Relaxed point defects in AlSi29C29N (Cm)

Each is one defect in a periodic cell, named by the atoms that it adds and removes. Nearby atoms may have rearranged, and its site needn't be the most stable one. Unless it was free, the lattice is the bulk crystal's, which may come from another functional.

One N vacancy (Al3C87N2Si87, charge -3), loosely relaxed in r2SCAN:
179
Lattice="0 9.2288 0 13.3233 4.6144 0.0046 -0.0052 0 -15.14" pbc="T T T"
Si 10.816 9.083 -15.068
Si 8.054 10.728 -15.135
Al 13.296 10.661 -15.127
C 2.647 1.558 -13.253
C 2.645 4.632 -13.251
C 10.659 6.16 -13.264
C 10.672 12.3 -13.252
C 5.324 3.082 -13.244
C 7.993 4.612 -13.241
C 13.296 4.643 -13.191
C 5.317 6.153 -13.241
C 2.665 7.712 -13.246
C 7.974 7.683 -13.235
C 13.285 7.724 -13.213
C 5.327 9.239 -13.24
C 10.611 9.227 -13.163
C 7.994 10.768 -13.237
C 0.002 6.216 -13.128
Si 1.722 3.099 -12.653
Si 4.417 1.547 -12.633
Si 7.1 3.074 -12.624
Si 4.412 4.618 -12.632
Si 9.785 4.614 -12.636
Si 7.093 6.149 -12.62
Si 1.754 6.183 -12.616
Si 12.443 6.194 -12.624
Si 4.428 7.699 -12.626
Si 9.76 7.696 -12.609
Si 1.747 9.244 -12.634
Si 7.104 9.229 -12.619
Si 12.432 9.26 -12.633
Si 9.77 10.761 -12.605
Si 12.457 12.333 -12.582
C 4.435 1.541 -10.725
C 1.772 3.085 -10.723
C 7.1 3.076 -10.72
C 4.436 4.616 -10.725
C 9.767 4.616 -10.725
C 1.787 6.161 -10.703
C 7.098 6.15 -10.717
C 12.419 6.163 -10.702
C 4.44 7.696 -10.72
C 9.76 7.68 -10.704
C 1.772 9.235 -10.718
C 7.104 9.23 -10.715
C 12.424 9.242 -10.697
C 9.764 10.783 -10.701
C 12.416 12.324 -10.679
Si 2.653 1.547 -10.105
Si 5.322 3.079 -10.103
Si 2.657 4.618 -10.099
Si 7.994 4.614 -10.1
Si 13.312 4.628 -10.091
Si 5.321 6.153 -10.1
Si 10.656 6.152 -10.088
Si 2.658 7.698 -10.094
Si 7.991 7.688 -10.092
Si 13.311 7.705 -10.102
Si 5.325 9.233 -10.1
Si 10.66 9.232 -10.096
Si 7.995 10.771 -10.091
Si 13.316 10.776 -10.097
Si 10.654 12.314 -10.078
C 0.001 0.003 -8.194
C 2.664 1.539 -8.201
C -0.002 3.076 -8.199
C 5.329 3.078 -8.2
C 2.666 4.617 -8.199
C 7.993 4.613 -8.197
C 10.652 6.148 -8.189
C -0.001 6.158 -8.195
C 5.327 6.154 -8.199
C 2.664 7.696 -8.192
C 7.988 7.69 -8.193
C 5.329 9.231 -8.199
C 10.652 9.229 -8.191
C 7.99 10.766 -8.192
C 10.653 12.308 -8.181
Si 4.438 1.539 -7.573
Si 1.777 3.079 -7.577
Si 7.105 3.074 -7.566
Si 4.437 4.614 -7.571
Si 9.769 4.612 -7.557
Si 1.773 6.154 -7.57
Si 7.103 6.151 -7.568
Si 12.434 6.151 -7.568
Si 4.439 7.692 -7.571
Si 9.77 7.69 -7.565
Si 1.772 9.233 -7.566
Si 7.104 9.228 -7.565
Si 12.436 9.231 -7.567
Si 9.771 10.766 -7.562
Si 12.437 12.308 -7.562
C 1.789 3.074 -5.695
C 7.111 3.07 -5.669
C 4.448 4.612 -5.678
C 9.77 4.608 -5.663
C 7.108 6.148 -5.671
C 12.43 6.14 -5.679
C 1.78 6.151 -5.678
C 4.447 7.69 -5.677
C 9.772 7.683 -5.673
C 1.774 9.229 -5.67
C 7.11 9.226 -5.67
C 12.442 9.221 -5.676
C 4.448 10.764 -5.679
C 9.776 10.762 -5.672
C 12.437 12.302 -5.667
Si 0.01 3.059 -5.058
Si 2.667 1.541 -5.044
Si 5.332 3.073 -5.04
Si 2.665 4.611 -5.046
Si 7.997 4.61 -5.036
Si 0.002 6.145 -5.028
Si 10.661 6.15 -5.037
Si 5.33 6.15 -5.04
Si 2.666 7.688 -5.042
Si 8 7.687 -5.035
Si -0.003 9.225 -5.027
Si 5.334 9.228 -5.039
Si 10.67 9.219 -5.028
Si 8.007 10.759 -5.033
Si 10.664 12.296 -5.036
C 2.681 1.536 -3.166
C 0.031 3.017 -3.206
C 2.667 4.611 -3.168
C 2.677 7.692 -3.165
C 10.673 9.208 -3.157
C 5.34 3.073 -3.147
C 7.999 4.605 -3.143
C 0.008 6.145 -3.147
C 5.332 6.147 -3.149
C 10.653 6.144 -3.148
C 7.995 7.679 -3.147
C 5.341 9.227 -3.148
C 8.012 10.756 -3.139
C 10.663 12.288 -3.141
C 13.316 13.831 -3.11
Si 1.777 3.069 -2.511
Si 7.118 3.062 -2.51
Si 4.434 4.609 -2.512
Si 9.779 4.6 -2.514
Si 7.105 6.143 -2.51
Si 1.788 6.154 -2.502
Si 12.422 6.162 -2.516
Si 4.446 7.691 -2.513
Si 9.776 7.693 -2.493
Si 1.799 9.23 -2.512
Si 7.116 9.22 -2.512
Si 9.806 10.721 -2.504
Si 4.444 10.765 -2.513
Si 12.434 12.275 -2.512
Si 12.485 9.151 -2.417
C 1.758 3.093 -0.663
C 1.871 6.194 -0.656
N 12.322 6.153 -0.72
C 1.84 9.239 -0.66
N 12.359 12.294 -0.697
C 4.452 1.544 -0.623
C 7.142 3.049 -0.619
C 4.444 4.602 -0.621
C 9.798 4.582 -0.62
C 7.089 6.118 -0.619
C 9.691 7.64 -0.624
C 4.483 7.702 -0.624
C 7.12 9.221 -0.62
C 9.865 10.692 -0.614
Al 13.057 8.051 -0.136
Si 2.627 1.573 -0.025
Si 5.341 3.071 -0.005
Si 2.619 4.618 -0.026
Si 8.011 4.598 0.001
Al 13.306 4.639 -0.029
Si 5.318 6.139 -0.003
Si 10.66 6.171 -0.028
Si 2.679 7.707 -0.014
Si 7.973 7.664 0.002
Si 5.342 9.239 -0.001
Si 10.689 12.254 -0.01

One N vacancy (Al3C87N2Si87, charge -2, atomic moments summing to 0.4 μB), relaxed in r2SCAN:
179
Lattice="0 9.2288 0 13.3233 4.6144 0.0046 -0.0052 0 -15.14" pbc="T T T"
Si 7.983 7.677 -15.132
Si 8.035 10.74 -15.13
Si 10.766 9.128 -15.031
C 2.644 1.551 -13.254
C 2.645 4.625 -13.255
C 10.657 6.159 -13.262
C 2.654 7.703 -13.25
C 10.663 12.3 -13.252
C 5.321 3.081 -13.244
C 7.991 4.613 -13.238
C 13.29 4.631 -13.194
C 5.317 6.153 -13.242
C 7.975 7.684 -13.233
C 13.28 7.717 -13.212
C 5.322 9.235 -13.24
C 7.986 10.769 -13.234
C 13.299 10.797 -13.155
C 10.597 9.228 -13.141
Si 1.725 3.092 -12.652
Si 4.416 1.545 -12.631
Si 7.094 3.076 -12.62
Si 4.413 4.617 -12.631
Si 9.779 4.616 -12.629
Si 1.745 6.166 -12.629
Si 7.09 6.15 -12.617
Si 12.438 6.181 -12.617
Si 4.422 7.696 -12.627
Si 9.751 7.69 -12.596
Si 1.746 9.24 -12.636
Si 7.098 9.229 -12.614
Si 12.416 9.243 -12.605
Si 9.756 10.765 -12.593
Si 12.442 12.319 -12.589
C 4.434 1.54 -10.725
C 1.768 3.082 -10.726
C 7.099 3.077 -10.718
C 4.433 4.615 -10.726
C 9.765 4.615 -10.721
C 7.097 6.149 -10.716
C 1.776 6.158 -10.714
C 12.418 6.16 -10.7
C 4.437 7.694 -10.722
C 9.757 7.679 -10.697
C 1.77 9.234 -10.721
C 7.103 9.23 -10.713
C 12.422 9.237 -10.686
C 9.76 10.782 -10.695
C 12.416 12.316 -10.684
Si 2.653 1.545 -10.106
Si 5.32 3.079 -10.101
Si 2.654 4.617 -10.103
Si 7.991 4.614 -10.094
Si 13.313 4.623 -10.092
Si 5.319 6.152 -10.1
Si 10.654 6.151 -10.083
Si 2.656 7.695 -10.1
Si 7.987 7.687 -10.087
Si 13.312 7.699 -10.094
Si 5.323 9.232 -10.1
Si 10.653 9.23 -10.088
Si 7.989 10.771 -10.086
Si 13.314 10.772 -10.091
Si 10.652 12.311 -10.075
C 0 0.002 -8.195
C 2.664 1.538 -8.202
C -0.001 3.075 -8.194
C 5.328 3.077 -8.2
C 2.664 4.617 -8.203
C 7.992 4.613 -8.192
C 10.653 6.148 -8.185
C -0.001 6.157 -8.192
C 5.327 6.153 -8.199
C 2.664 7.696 -8.198
C 7.989 7.69 -8.188
C 5.328 9.23 -8.199
C 10.653 9.228 -8.187
C 7.99 10.765 -8.188
C 10.654 12.307 -8.178
Si 4.438 1.539 -7.574
Si 1.778 3.078 -7.578
Si 7.103 3.074 -7.566
Si 4.438 4.614 -7.574
Si 9.769 4.613 -7.557
Si 12.434 6.149 -7.566
Si 1.775 6.155 -7.573
Si 7.102 6.152 -7.567
Si 4.439 7.692 -7.573
Si 9.77 7.69 -7.563
Si 1.773 9.232 -7.569
Si 7.102 9.228 -7.564
Si 12.436 9.23 -7.566
Si 9.77 10.764 -7.56
Si 12.437 12.308 -7.561
C 1.79 3.074 -5.692
C 7.112 3.071 -5.668
C 4.45 4.612 -5.679
C 9.77 4.608 -5.661
C 7.11 6.149 -5.67
C 12.433 6.14 -5.675
C 1.785 6.151 -5.682
C 4.449 7.69 -5.678
C 9.775 7.686 -5.668
C 1.776 9.228 -5.671
C 7.112 9.226 -5.667
C 12.447 9.223 -5.673
C 4.449 10.764 -5.679
C 9.778 10.761 -5.665
C 12.437 12.304 -5.665
Si 0.013 3.06 -5.061
Si 2.67 4.612 -5.051
Si 2.67 1.539 -5.048
Si 5.334 3.073 -5.043
Si 7.996 4.61 -5.037
Si 0.009 6.15 -5.04
Si 10.661 6.149 -5.04
Si 5.333 6.151 -5.043
Si 2.671 7.689 -5.048
Si 8.002 7.688 -5.037
Si 0 9.225 -5.03
Si 5.335 9.227 -5.041
Si 10.678 9.221 -5.029
Si 8.006 10.761 -5.034
Si 10.664 12.296 -5.036
C 2.683 1.535 -3.167
C 0.034 3.021 -3.2
C 2.673 4.612 -3.172
C 0.022 6.162 -3.158
C 2.684 7.695 -3.169
C 5.343 3.073 -3.149
C 8.001 4.608 -3.143
C 5.338 6.15 -3.15
C 10.657 6.146 -3.147
C 8.003 7.685 -3.145
C 5.345 9.229 -3.148
C 10.69 9.212 -3.144
C 8.016 10.757 -3.138
C 10.665 12.291 -3.139
C 13.318 13.833 -3.107
Si 1.789 3.07 -2.518
Si 7.12 3.065 -2.514
Si 4.442 4.611 -2.518
Si 9.778 4.604 -2.519
Si 7.111 6.148 -2.513
Si 1.801 6.158 -2.515
Si 12.424 6.161 -2.525
Si 4.451 7.692 -2.517
Si 9.784 7.697 -2.501
Si 1.804 9.229 -2.516
Si 7.118 9.223 -2.513
Si 12.517 9.179 -2.456
Si 9.806 10.728 -2.503
Si 4.447 10.765 -2.517
Si 12.433 12.28 -2.52
C 1.775 3.093 -0.665
C 1.862 6.18 -0.665
N 12.32 6.177 -0.716
C 1.836 9.238 -0.663
N 12.347 12.279 -0.696
C 4.453 1.543 -0.625
C 7.135 3.057 -0.621
C 4.456 4.607 -0.626
C 9.794 4.591 -0.623
C 7.106 6.132 -0.621
C 4.477 7.698 -0.625
C 9.732 7.659 -0.619
C 7.123 9.224 -0.618
C 9.84 10.713 -0.61
Al 13.103 7.992 -0.123
Si 2.635 1.567 -0.024
Si 5.339 3.072 -0.003
Si 2.64 4.616 -0.029
Si 8.005 4.602 0.004
Al 13.304 4.641 -0.031
Si 5.328 6.145 -0.003
Si 10.653 6.162 -0.022
Si 2.676 7.704 -0.019
Si 5.339 9.237 0
Al 13.301 10.671 -0.018
Si 10.671 12.268 -0.008

One C vacancy (Al3C86N3Si87, charge -4), loosely relaxed in r2SCAN:
179
Lattice="0 9.2288 0 13.3233 4.6144 0.0046 -0.0052 0 -15.14" pbc="T T T"
C 10.669 9.229 -13.263
C 2.653 1.537 -13.245
C 5.324 3.075 -13.239
C 2.659 4.615 -13.244
C 7.977 4.614 -13.203
C 13.293 4.614 -13.19
C 5.324 6.155 -13.239
C 10.663 6.157 -13.226
C 2.654 7.692 -13.245
C 7.997 7.687 -13.243
C 13.302 7.691 -13.187
C 5.328 9.229 -13.24
C 7.996 10.77 -13.243
C 13.302 10.766 -13.187
C 10.665 12.3 -13.227
Si 4.431 1.54 -12.632
Si 1.75 3.076 -12.634
Si 7.113 3.092 -12.632
Si 4.437 4.615 -12.63
Si 9.772 4.614 -12.64
Si 7.113 6.136 -12.632
Si 1.75 6.153 -12.634
Si 12.41 6.153 -12.613
Si 4.431 7.689 -12.632
Si 9.791 7.675 -12.646
Si 1.739 9.229 -12.638
Si 7.117 9.229 -12.635
Si 12.432 9.228 -12.609
Si 9.791 10.782 -12.646
Si 12.411 12.304 -12.612
C 4.436 1.537 -10.72
C 1.775 3.077 -10.714
C 7.101 3.069 -10.713
C 4.44 4.614 -10.719
C 9.77 4.614 -10.703
C 1.775 6.152 -10.713
C 7.101 6.159 -10.713
C 12.431 6.152 -10.689
C 4.436 7.691 -10.721
C 9.767 7.695 -10.717
C 1.774 9.229 -10.715
C 7.102 9.228 -10.723
C 12.424 9.228 -10.694
C 9.767 10.761 -10.718
C 12.43 12.305 -10.688
Si 2.658 1.537 -10.099
Si 5.331 3.074 -10.101
Si 2.661 4.614 -10.099
Si 7.996 4.614 -10.105
Si 13.314 4.614 -10.089
Si 5.331 6.154 -10.101
Si 10.653 6.151 -10.095
Si 2.658 7.692 -10.1
Si 7.995 7.692 -10.102
Si 13.314 7.688 -10.09
Si 5.329 9.229 -10.104
Si 10.649 9.229 -10.091
Si 7.995 10.765 -10.101
Si 13.313 10.768 -10.091
Si 10.654 12.306 -10.094
C -0.003 0.001 -8.188
C 2.661 1.539 -8.192
C -0.002 3.079 -8.188
C 5.325 3.077 -8.197
C 2.663 4.616 -8.192
C 7.989 4.615 -8.197
C -0.002 6.152 -8.188
C 5.326 6.154 -8.198
C 10.654 6.155 -8.187
C 2.661 7.692 -8.193
C 7.991 7.693 -8.197
C 5.327 9.23 -8.199
C 10.655 9.229 -8.186
C 7.991 10.765 -8.197
C 10.654 12.303 -8.186
Si 4.439 1.539 -7.568
Si 1.77 3.078 -7.564
Si 7.106 3.077 -7.567
Si 4.441 4.615 -7.568
Si 9.766 4.615 -7.559
Si 1.77 6.153 -7.564
Si 7.106 6.153 -7.567
Si 12.43 6.153 -7.557
Si 4.439 7.691 -7.569
Si 9.767 7.691 -7.56
Si 1.769 9.23 -7.564
Si 7.106 9.229 -7.566
Si 12.431 9.23 -7.557
Si 9.767 10.767 -7.56
Si 12.431 12.306 -7.557
C 4.442 1.538 -5.674
C 1.774 3.077 -5.668
C 7.106 3.076 -5.677
C 4.444 4.615 -5.675
C 9.769 4.615 -5.674
C 1.774 6.152 -5.668
C 7.107 6.154 -5.677
C 12.436 6.153 -5.663
C 4.442 7.691 -5.675
C 9.767 7.691 -5.672
C 1.774 9.229 -5.668
C 7.104 9.229 -5.672
C 12.433 9.229 -5.66
C 9.766 10.767 -5.671
C 12.436 12.306 -5.663
Si 2.666 1.538 -5.037
Si 5.337 3.077 -5.033
Si 2.669 4.615 -5.038
Si 8.001 4.615 -5.015
Si 13.316 4.615 -5.019
Si 10.652 6.148 -5.014
Si 5.337 6.153 -5.034
Si 2.666 7.692 -5.037
Si 7.995 7.689 -5.031
Si 13.317 7.69 -5.02
Si 5.333 9.229 -5.035
Si 10.65 9.229 -5.029
Si 7.995 10.771 -5.031
Si 13.316 10.769 -5.02
Si 10.651 12.311 -5.014
C 2.668 1.538 -3.158
C 2.674 4.615 -3.16
C 7.988 4.615 -3.157
C 10.66 6.159 -3.16
C 2.668 7.692 -3.158
C 7.995 7.69 -3.15
C 10.659 12.302 -3.158
C 0 3.084 -3.122
C 5.332 3.075 -3.148
C 13.316 4.615 -3.123
C 0 6.149 -3.121
C 5.331 6.156 -3.148
C 5.333 9.23 -3.146
C 10.65 9.23 -3.145
C 7.994 10.77 -3.15
Si 4.446 1.54 -2.507
Si 1.794 3.079 -2.504
Si 7.123 3.093 -2.492
Si 4.452 4.615 -2.509
Si 7.123 6.137 -2.493
Si 1.793 6.151 -2.503
Si 12.398 6.157 -2.502
Si 4.446 7.689 -2.507
Si 9.777 7.674 -2.494
Si 1.781 9.229 -2.501
Si 7.12 9.23 -2.506
Si 12.404 9.231 -2.516
Si 9.776 10.786 -2.494
Si 12.396 12.304 -2.501
Si 9.762 4.617 -2.257
C 1.836 3.082 -0.651
C 1.834 6.146 -0.65
N 12.384 6.177 -0.735
N 12.336 9.229 -0.703
N 12.377 12.279 -0.733
C 7.115 3.08 -0.62
C 4.467 4.614 -0.62
C 7.116 6.149 -0.621
C 4.456 7.69 -0.618
C 9.802 7.686 -0.625
C 1.814 9.227 -0.647
C 7.124 9.229 -0.617
C 4.455 10.766 -0.618
C 9.799 10.771 -0.624
Si 10.451 5.842 -0.082
Si 10.458 12.609 -0.079
Si 2.662 1.534 -0.018
Si 5.37 3.082 -0.007
Si 2.679 4.614 -0.016
Si 8.297 4.618 -0.046
Al 13.219 4.615 -0.043
Si 5.372 6.146 -0.007
Si 2.663 7.694 -0.018
Si 8.028 7.665 -0.016
Al 13.273 7.671 -0.031
Si 5.35 9.228 -0.006
Si 10.63 9.228 -0.03
Si 8.026 10.792 -0.015
Al 13.272 10.786 -0.031

One C vacancy (Al3C86N3Si87, charge +2), relaxed in r2SCAN:
179
Lattice="0 9.2288 0 13.3233 4.6144 0.0046 -0.0052 0 -15.14" pbc="T T T"
C 2.653 1.547 -13.251
C 10.675 6.136 -13.275
C 2.654 7.686 -13.251
C 10.673 9.229 -13.268
C 10.677 12.32 -13.275
C -0.001 3.073 -13.212
C 5.326 3.077 -13.245
C 2.664 4.616 -13.247
C 7.993 4.615 -13.247
C 0 6.158 -13.212
C 5.328 6.153 -13.244
C 8.001 7.688 -13.247
C 5.335 9.232 -13.242
C 8.002 10.773 -13.247
Si 1.777 3.09 -12.608
Si 7.102 3.076 -12.612
Si 4.439 4.615 -12.613
Si 9.758 4.614 -12.615
Si 1.777 6.141 -12.608
Si 7.102 6.154 -12.612
Si 12.389 6.251 -12.558
Si 4.46 7.693 -12.608
Si 9.768 7.701 -12.617
Si 1.907 9.231 -12.57
Si 7.112 9.23 -12.612
Si 12.426 9.229 -12.585
Si 4.458 10.768 -12.608
Si 9.769 10.757 -12.617
Si 12.388 12.206 -12.559
C 1.78 3.08 -10.712
C 7.106 3.075 -10.721
C 4.442 4.615 -10.718
C 9.769 4.614 -10.726
C 12.434 6.142 -10.706
C 1.78 6.15 -10.712
C 7.106 6.154 -10.721
C 4.441 7.692 -10.718
C 9.777 7.69 -10.725
C 1.771 9.23 -10.717
C 7.109 9.229 -10.721
C 12.43 9.229 -10.699
C 4.441 10.767 -10.718
C 9.777 10.767 -10.725
C 12.434 12.316 -10.706
Si 2.672 1.555 -10.079
Si 0.012 3.085 -10.079
Si 5.33 3.079 -10.089
Si 2.672 4.615 -10.079
Si 7.985 4.615 -10.091
Si 0.012 6.144 -10.079
Si 10.644 6.148 -10.079
Si 5.33 6.151 -10.088
Si 2.672 7.676 -10.079
Si 7.991 7.691 -10.091
Si 0.001 9.229 -10.073
Si 5.331 9.23 -10.087
Si 10.658 9.229 -10.076
Si 7.991 10.768 -10.091
Si 10.644 12.309 -10.078
C -0.002 0.001 -8.19
C 2.66 1.538 -8.189
C -0.003 3.075 -8.188
C 5.326 3.077 -8.197
C 2.661 4.616 -8.185
C 7.992 4.615 -8.198
C -0.004 6.156 -8.187
C 5.327 6.154 -8.196
C 10.657 6.152 -8.189
C 2.66 7.694 -8.189
C 7.993 7.691 -8.198
C 5.327 9.23 -8.195
C 10.655 9.229 -8.184
C 7.993 10.768 -8.198
C 10.657 12.306 -8.188
Si 4.442 1.539 -7.566
Si 1.774 3.078 -7.557
Si 7.101 3.077 -7.57
Si 4.441 4.616 -7.565
Si 9.762 4.615 -7.564
Si 1.774 6.154 -7.557
Si 7.102 6.153 -7.57
Si 12.433 6.154 -7.555
Si 4.442 7.692 -7.566
Si 9.763 7.691 -7.565
Si 1.775 9.23 -7.557
Si 7.103 9.229 -7.57
Si 12.432 9.23 -7.557
Si 9.763 10.767 -7.564
Si 12.433 12.305 -7.555
C 4.438 1.538 -5.673
C 1.77 3.076 -5.658
C 7.102 3.076 -5.675
C 4.44 4.615 -5.673
C 9.766 4.615 -5.667
C 1.769 6.154 -5.659
C 7.102 6.153 -5.675
C 12.431 6.153 -5.651
C 4.438 7.692 -5.673
C 9.766 7.69 -5.668
C 1.769 9.229 -5.66
C 7.102 9.229 -5.675
C 12.432 9.229 -5.652
C 9.766 10.767 -5.668
C 12.432 12.306 -5.651
Si 7.983 4.615 -5.052
Si 7.984 7.691 -5.051
Si 7.984 10.768 -5.051
Si -0.003 0.001 -5.036
Si 2.666 1.537 -5.042
Si -0.003 3.077 -5.033
Si 5.325 3.077 -5.047
Si 2.668 4.615 -5.045
Si -0.003 6.153 -5.033
Si 5.325 6.153 -5.047
Si 10.649 6.153 -5.049
Si 2.666 7.693 -5.042
Si 5.326 9.23 -5.047
Si 10.65 9.229 -5.049
Si 10.649 12.305 -5.05
C 2.662 1.536 -3.151
C 5.326 3.077 -3.151
C 2.665 4.616 -3.16
C 7.984 4.615 -3.153
C 5.326 6.154 -3.15
C 2.663 7.695 -3.151
C 7.985 7.691 -3.152
C 7.985 10.768 -3.152
C 13.309 4.616 -3.094
C 10.644 6.153 -3.143
C 13.312 7.692 -3.097
C 5.328 9.23 -3.149
C 10.645 9.23 -3.146
C 13.313 10.768 -3.097
C 10.644 12.306 -3.143
Si 4.444 1.539 -2.523
Si 1.803 3.079 -2.514
Si 7.097 3.077 -2.528
Si 4.443 4.615 -2.522
Si 9.747 4.615 -2.538
Si 1.803 6.151 -2.513
Si 7.097 6.154 -2.528
Si 12.402 6.156 -2.54
Si 4.445 7.692 -2.522
Si 9.749 7.693 -2.538
Si 1.794 9.23 -2.513
Si 7.099 9.23 -2.527
Si 12.402 9.23 -2.531
Si 9.749 10.766 -2.538
Si 12.402 12.304 -2.54
C 1.841 3.077 -0.654
C 1.841 6.152 -0.653
N 12.325 6.15 -0.68
N 12.325 9.23 -0.698
N 12.324 12.308 -0.681
C 7.12 3.076 -0.629
C 4.468 4.615 -0.625
C 9.777 4.615 -0.636
C 7.12 6.154 -0.628
C 4.467 7.693 -0.624
C 9.781 7.692 -0.636
C 1.829 9.228 -0.619
C 7.122 9.229 -0.627
C 4.466 10.765 -0.624
C 9.781 10.766 -0.636
Al 13.292 4.615 -0.105
Si 2.687 1.549 -0.02
Si 5.34 3.077 -0.005
Si 2.685 4.615 -0.016
Si 7.987 4.615 -0.002
Si 5.341 6.152 -0.004
Si 10.631 6.154 -0.029
Si 2.688 7.681 -0.02
Si 7.992 7.691 -0.002
Al 13.316 7.7 -0.044
Si 5.343 9.23 -0.003
Si 10.644 9.229 -0.021
Si 7.992 10.768 -0.003
Al 13.316 10.759 -0.044
Si 10.631 12.305 -0.028

One C vacancy (Al3C86N3Si87, charge -2), loosely relaxed in r2SCAN:
179
Lattice="0 9.2288 0 13.3233 4.6144 0.0046 -0.0052 0 -15.14" pbc="T T T"
Si 5.37 3.108 -15.132
Si 5.317 6.175 -15.133
Si 8.025 10.817 -15.127
Si 10.742 12.426 -15.068
Si 8.05 4.746 -15.048
C 10.622 6.062 -13.303
C 10.659 9.187 -13.271
C 2.651 1.528 -13.248
C 5.321 3.072 -13.233
C 2.65 4.6 -13.243
C 7.945 4.607 -13.154
C 5.31 6.154 -13.232
C 2.651 7.683 -13.244
C 7.979 7.682 -13.248
C 13.28 7.655 -13.202
C 5.324 9.23 -13.238
C 13.301 10.737 -13.182
C 7.995 10.769 -13.229
C 10.678 12.247 -13.179
C 13.296 13.812 -13.196
Si 9.775 7.62 -12.677
Si 4.423 1.536 -12.623
Si 1.736 3.059 -12.636
Si 7.087 3.071 -12.592
Si 4.424 4.61 -12.618
Si 9.757 4.579 -12.6
Si 1.753 6.139 -12.625
Si 12.388 6.109 -12.641
Si 7.085 6.151 -12.597
Si 4.422 7.691 -12.62
Si 1.744 9.219 -12.632
Si 7.106 9.225 -12.622
Si 12.43 9.196 -12.609
Si 9.78 10.727 -12.615
Si 12.443 12.276 -12.578
C 1.768 3.068 -10.72
C 7.095 3.061 -10.695
C 4.435 4.61 -10.713
C 9.761 4.591 -10.693
C 1.774 6.145 -10.711
C 12.415 6.134 -10.71
C 7.093 6.154 -10.7
C 4.432 7.69 -10.715
C 9.766 7.669 -10.74
C 1.771 9.223 -10.716
C 7.1 9.224 -10.718
C 12.42 9.215 -10.7
C 9.764 10.743 -10.708
C 4.433 10.764 -10.717
C 12.431 12.289 -10.678
Si 2.654 1.533 -10.097
Si 5.321 3.071 -10.088
Si 2.655 4.606 -10.095
Si 7.986 4.607 -10.089
Si 10.651 6.137 -10.095
Si 5.319 6.152 -10.09
Si 2.654 7.687 -10.094
Si 7.993 7.687 -10.102
Si 13.308 7.674 -10.101
Si 5.323 9.227 -10.097
Si 10.651 9.208 -10.094
Si 7.991 10.757 -10.087
Si 13.316 10.752 -10.084
Si 10.655 12.287 -10.082
Si 13.313 13.835 -10.091
C 2.661 1.539 -8.192
C -0.002 3.075 -8.198
C 5.325 3.079 -8.189
C 2.661 4.614 -8.19
C 7.988 4.618 -8.19
C -0.002 6.148 -8.185
C 5.323 6.156 -8.191
C 10.654 6.155 -8.19
C 2.661 7.691 -8.19
C 7.99 7.697 -8.2
C -0.001 9.226 -8.192
C 5.326 9.233 -8.195
C 10.654 9.229 -8.191
C 7.992 10.77 -8.187
C 10.655 12.302 -8.182
Si 4.438 1.542 -7.566
Si 1.771 3.077 -7.567
Si 7.104 3.082 -7.562
Si 4.438 4.618 -7.565
Si 9.767 4.616 -7.567
Si 1.772 6.153 -7.563
Si 7.103 6.158 -7.569
Si 12.439 6.152 -7.572
Si 4.438 7.695 -7.567
Si 9.764 7.698 -7.573
Si 1.772 9.231 -7.565
Si 7.104 9.234 -7.566
Si 12.433 9.225 -7.563
Si 9.769 10.77 -7.56
Si 12.434 12.304 -7.56
C 4.448 1.551 -5.67
C 1.777 3.084 -5.669
C 7.113 3.094 -5.666
C 4.446 4.624 -5.671
C 9.776 4.634 -5.678
C 1.777 6.158 -5.665
C 7.107 6.168 -5.674
C 12.451 6.159 -5.681
C 4.446 7.701 -5.673
C 9.764 7.718 -5.689
C 1.78 9.236 -5.668
C 7.107 9.247 -5.67
C 12.435 9.233 -5.659
C 9.773 10.787 -5.663
C 12.439 12.311 -5.657
Si 10.669 6.187 -5.081
Si 0.004 0.006 -5.035
Si 2.672 1.547 -5.041
Si 0.002 3.081 -5.033
Si 5.34 3.091 -5.033
Si 2.671 4.62 -5.04
Si 8.007 4.638 -5.031
Si 0 6.156 -5.029
Si 5.334 6.164 -5.038
Si 2.67 7.698 -5.042
Si 7.993 7.707 -5.044
Si 5.333 9.242 -5.038
Si 10.654 9.247 -5.038
Si 7.998 10.786 -5.033
Si 10.659 12.333 -5.027
C 2.68 1.55 -3.159
C 2.678 4.621 -3.159
C 10.694 6.242 -3.243
C 2.673 7.7 -3.161
C 7.99 7.717 -3.159
C 0.005 0.004 -3.131
C 0.006 3.087 -3.122
C 5.354 3.098 -3.138
C 8.018 4.66 -3.14
C 0.002 6.153 -3.116
C 5.333 6.17 -3.148
C 5.339 9.248 -3.145
C 10.651 9.271 -3.143
C 8.004 10.801 -3.14
C 10.666 12.357 -3.129
Si 4.458 1.559 -2.51
Si 1.799 3.084 -2.506
Si 7.143 3.126 -2.498
Si 4.453 4.63 -2.509
Si 9.83 4.759 -2.489
Si 1.806 6.157 -2.507
Si 7.108 6.178 -2.503
Si 12.412 6.158 -2.522
Si 4.447 7.708 -2.511
Si 9.767 7.714 -2.524
Si 1.801 9.24 -2.509
Si 12.411 9.23 -2.522
Si 7.119 9.258 -2.511
Si 9.778 10.824 -2.503
Si 12.428 12.31 -2.507
N 12.317 6.085 -0.757
C 1.815 3.074 -0.65
C 1.853 6.144 -0.654
C 9.754 7.644 -0.663
C 1.842 9.235 -0.656
N 12.328 9.202 -0.706
N 12.423 12.241 -0.705
C 4.481 1.566 -0.619
C 7.181 3.147 -0.603
C 4.466 4.623 -0.616
C 7.061 6.206 -0.618
C 4.455 7.716 -0.62
C 7.13 9.275 -0.618
C 9.817 10.835 -0.609
Si 10.32 5.568 -0.203
Si 2.675 1.545 -0.016
Si 2.672 4.603 -0.011
Al 13.283 4.612 -0.042
Al -0.001 6.11 -0.02
Al 13.235 7.611 -0.045
Si 2.669 7.698 -0.013
Si 8.005 7.705 -0.016
Si 5.349 9.25 0.001
Si 10.634 9.184 -0.029
